Relaxed surfaces of ZrRuSi2 (Cmcm)

Miller indices refer to the conventional cell with roughly a = 4.0 Å, b = 9.3 Å, c = 6.2 Å. A slab's termination, or an adsorbate's site, needn't be the most stable one. Unless it was free, the lattice is the bulk crystal's, which may come from another functional.

A (010) slab (6 Ru, 12 Si and 6 Zr atoms), relaxed in r2SCAN:
24
Lattice="4.0621 0 0 0 6.1988 0 0 0 28.0937" pbc="T T F"
Zr 0 1.55 7.692
Si 2.031 3.388 8.053
Si 2.031 5.91 8.053
Ru 0 4.649 8.663
Ru 2.031 1.55 9.794
Si 0 0.28 10.325
Si 0 2.82 10.325
Zr 2.031 4.649 10.873
Zr 2.031 1.55 12.46
Si 0 3.444 12.816
Si 0 5.855 12.816
Ru 2.031 4.649 13.644
Ru 0 1.55 14.45
Si 2.031 0.344 15.278
Si 2.031 2.755 15.278
Zr 0 4.649 15.633
Zr 0 1.55 17.221
Si 2.031 3.379 17.768
Si 2.031 5.919 17.768
Ru 0 4.649 18.299
Ru 2.031 1.55 19.43
Si 0 0.289 20.04
Si 0 2.81 20.04
Zr 2.031 4.649 20.402

A (010) slab (6 Ru, 12 Si and 6 Zr atoms), relaxed in r2SCAN:
24
Lattice="4.0621 0 0 0 6.1988 0 0 0 28.7333" pbc="T T F"
Ru 0 1.55 7.832
Si 2.031 0.277 8.207
Si 2.031 2.823 8.207
Zr 0 4.649 8.681
Zr 0 1.55 10.286
Si 2.031 3.422 10.754
Si 2.031 5.876 10.754
Ru 0 4.649 11.448
Ru 2.031 1.55 12.421
Si 0 0.315 13.131
Si 0 2.785 13.131
Zr 2.031 4.649 13.591
Zr 2.031 1.55 15.142
Si 0 3.414 15.602
Si 0 5.884 15.602
Ru 2.031 4.649 16.313
Ru 0 1.55 17.285
Si 2.031 0.322 17.979
Si 2.031 2.777 17.979
Zr 0 4.649 18.447
Zr 0 1.55 20.052
Si 2.031 3.376 20.526
Si 2.031 5.922 20.526
Ru 0 4.649 20.901

A (021) slab (6 Ru, 12 Si and 6 Zr atoms), relaxed in r2SCAN:
24
Lattice="4.0621 0 0 2.0311 7.8704 0 0 0 25.1908" pbc="T T F"
Ru 4.061 3.092 7.578
Si 4.061 5.642 7.632
Si 2.03 1.803 7.737
Zr 2.031 7.624 8.278
Zr 2.031 4.356 9.1
Si 4.063 2.431 9.802
Si 4.062 6.5 9.919
Ru 2.032 1.051 10.105
Ru 2.03 5.999 11.333
Si 4.063 0.572 11.43
Si 4.062 4.568 11.43
Zr 2.03 2.792 12.205
Zr 4.063 7.266 12.986
Si 4.062 1.616 13.761
Si 2.032 5.49 13.761
Ru 4.063 4.059 13.858
Ru 2.03 1.137 15.086
Si 2.031 3.558 15.272
Si 2.031 7.627 15.389
Zr 4.062 5.703 16.091
Zr 4.062 2.434 16.912
Si 2.032 0.385 17.454
Si 2.032 4.416 17.559
Ru 2.032 6.966 17.613

A (112) slab (10 Ru, 20 Si and 10 Zr atoms), relaxed in r2SCAN:
40
Lattice="5.2576 0 0 -2.1192 9.7252 0 0 0 25.6628" pbc="T T F"
Si 2.323 1.432 7.626
Si -1.201 6.784 7.747
Si 0.888 5.542 7.903
Zr 3.656 3.991 7.966
Ru -1.163 9.208 8.143
Si 4.745 1.33 8.222
Zr 1.452 8.256 8.228
Ru 1.029 3.3 8.658
Ru 2.487 5.907 9.829
Si -1.248 7.856 9.995
Zr 2.177 0.821 10.348
Si -0.429 2.484 10.445
Si 2.532 3.542 10.493
Zr -0.182 5.243 10.687
Ru 4.746 0.014 10.783
Si 1.174 7.695 10.945
Si 2.553 5.17 12.247
Ru 1 3.158 12.413
Zr -1.447 7.661 12.7
Si 0.79 0.737 12.789
Si 1.329 9.294 12.874
Zr 3.566 2.369 12.963
Ru 1.119 6.872 13.249
Si -0.433 4.86 13.416
Si 0.945 2.335 14.718
Ru 4.75 0.291 14.88
Zr 2.302 4.787 14.976
Si -0.413 6.489 15.169
Si 2.549 7.546 15.217
Zr -0.058 9.21 15.315
Si 3.367 2.174 15.668
Ru -0.368 4.123 15.834
Ru 1.09 6.731 17.005
Zr 0.667 1.775 17.435
Si 2.632 8.7 17.441
Ru 3.282 0.823 17.52
Zr 3.721 6.039 17.696
Si 1.231 4.488 17.76
Si 3.32 3.246 17.916
Si -0.204 8.598 18.037

A (132) slab (12 Ru, 24 Si and 12 Zr atoms), relaxed in r2SCAN:
48
Lattice="7.7875 0 0 -1.4307 8.0013 0 0 0 25.8767" pbc="T T F"
Si 4.956 3.086 7.634
Zr 3.37 0.647 7.716
Si 0.691 6.08 7.771
Si 0.766 1.883 8.009
Ru 6.211 1.204 8.221
Ru -0.493 4.013 8.22
Si 3.953 6.617 8.392
Zr 2.581 4.098 8.566
Si 5.387 4.759 9.443
Zr -1.212 7.313 9.413
Ru 1.8 6.971 9.857
Si 2.179 1.225 10.043
Ru 4.33 2.595 10.118
Si 5.291 0.317 10.158
Si 0.488 4.999 10.201
Zr 7.253 2.445 10.516
Si 2.239 3.187 11.419
Zr 3.576 5.689 11.406
Ru 6.398 5.384 11.717
Si 0.632 6.774 11.999
Si 5.47 7.658 11.965
Ru 1.115 1.041 12.258
Si 5.255 3.252 12.328
Zr 3.962 0.793 12.515
Zr 0.33 4.017 13.361
Si 6.824 1.558 13.549
Ru 3.177 3.77 13.619
Si 5.179 5.154 13.912
Si 2.23 6.037 13.878
Ru 4.251 7.427 14.159
Si 2.053 1.624 14.457
Zr -0.714 7.123 14.471
Zr 4.827 2.365 15.36
Si 6.789 4.493 15.718
Si 2.374 7.812 15.675
Ru -0.038 2.215 15.758
Si 2.113 3.585 15.833
Ru 1.062 5.84 16.02
Si 6.693 0.051 16.433
Zr 4.074 5.499 16.463
Zr 1.711 0.712 17.311
Si -1.091 6.194 17.484
Ru 4.785 0.797 17.657
Ru 5.868 3.606 17.656
Si 3.527 2.927 17.868
Si 2.17 6.732 18.106
Si 7.124 1.724 18.242
Zr 0.922 4.163 18.161
